Relaxed crystal structures

KNH2 (P21/m), relaxed in r2SCAN:
{"group": "P2_1/m", "cell": {"a": 4.55, "b": 3.753, "c": 6.171, "beta": 95.77}, "sites": [["K", "2e", 0.2212, 0.25, 0.3088], ["N", "2e", 0.2758, 0.25, 0.7633], ["H", "4f", 0.3051, 0.0404, 0.8695]]}

KCH3 (P63mc), relaxed in r2SCAN:
{"group": "P6_3mc", "cell": {"a": 4.155, "c": 8.423}, "sites": [["K", "2a", 0, 0, 0], ["C", "2b", "1/3", "2/3", 0.2052], ["H", "6c", 0.4748, 0.5252, 0.2559]]}

K3O(OH) (R3c), relaxed in r2SCAN:
{"group": "R3c", "cell": {"a": 7.212, "c": 14.252}, "sites": [["K", "18b", 0.3954, 0.0426, 0.25], ["O", "6a", 0, 0, 0.0446], ["O", "6a", 0, 0, 0.2796], ["H", "6a", 0, 0, 0.211]]}

KN(NH2) (C2/m), relaxed in r2SCAN:
{"group": "C2/m", "cell": {"a": 19.455, "b": 3.698, "c": 4.521, "beta": 101.11}, "sites": [["K", "4i", 0.1894, 0, 0.1996], ["N", "4i", 0.1641, 0.5, 0.6796], ["N", "4i", 0.0284, 0, 0.0402], ["H", "8j", 0.1294, 0.289, 0.6491]]}

KN2(NH2) (Cmme), relaxed in r2SCAN:
{"group": "Cmme", "cell": {"a": 8.084, "b": 7.092, "c": 7.478}, "sites": [["K", "4a", 0.25, 0, 0], ["N", "4g", 0, 0.25, 0.1275], ["N", "8l", 0.25, 0, 0.4267], ["H", "8m", 0, 0.14, 0.2161]]}

K2PdH4 (I4/mmm), relaxed in r2SCAN:
{"group": "I4/mmm", "cell": {"a": 5.838, "c": 7.604}, "sites": [["K", "4d", 0, 0.5, 0.25], ["Pd", "2a", 0, 0, 0], ["H", "8h", 0.1994, 0.1994, 0]]}
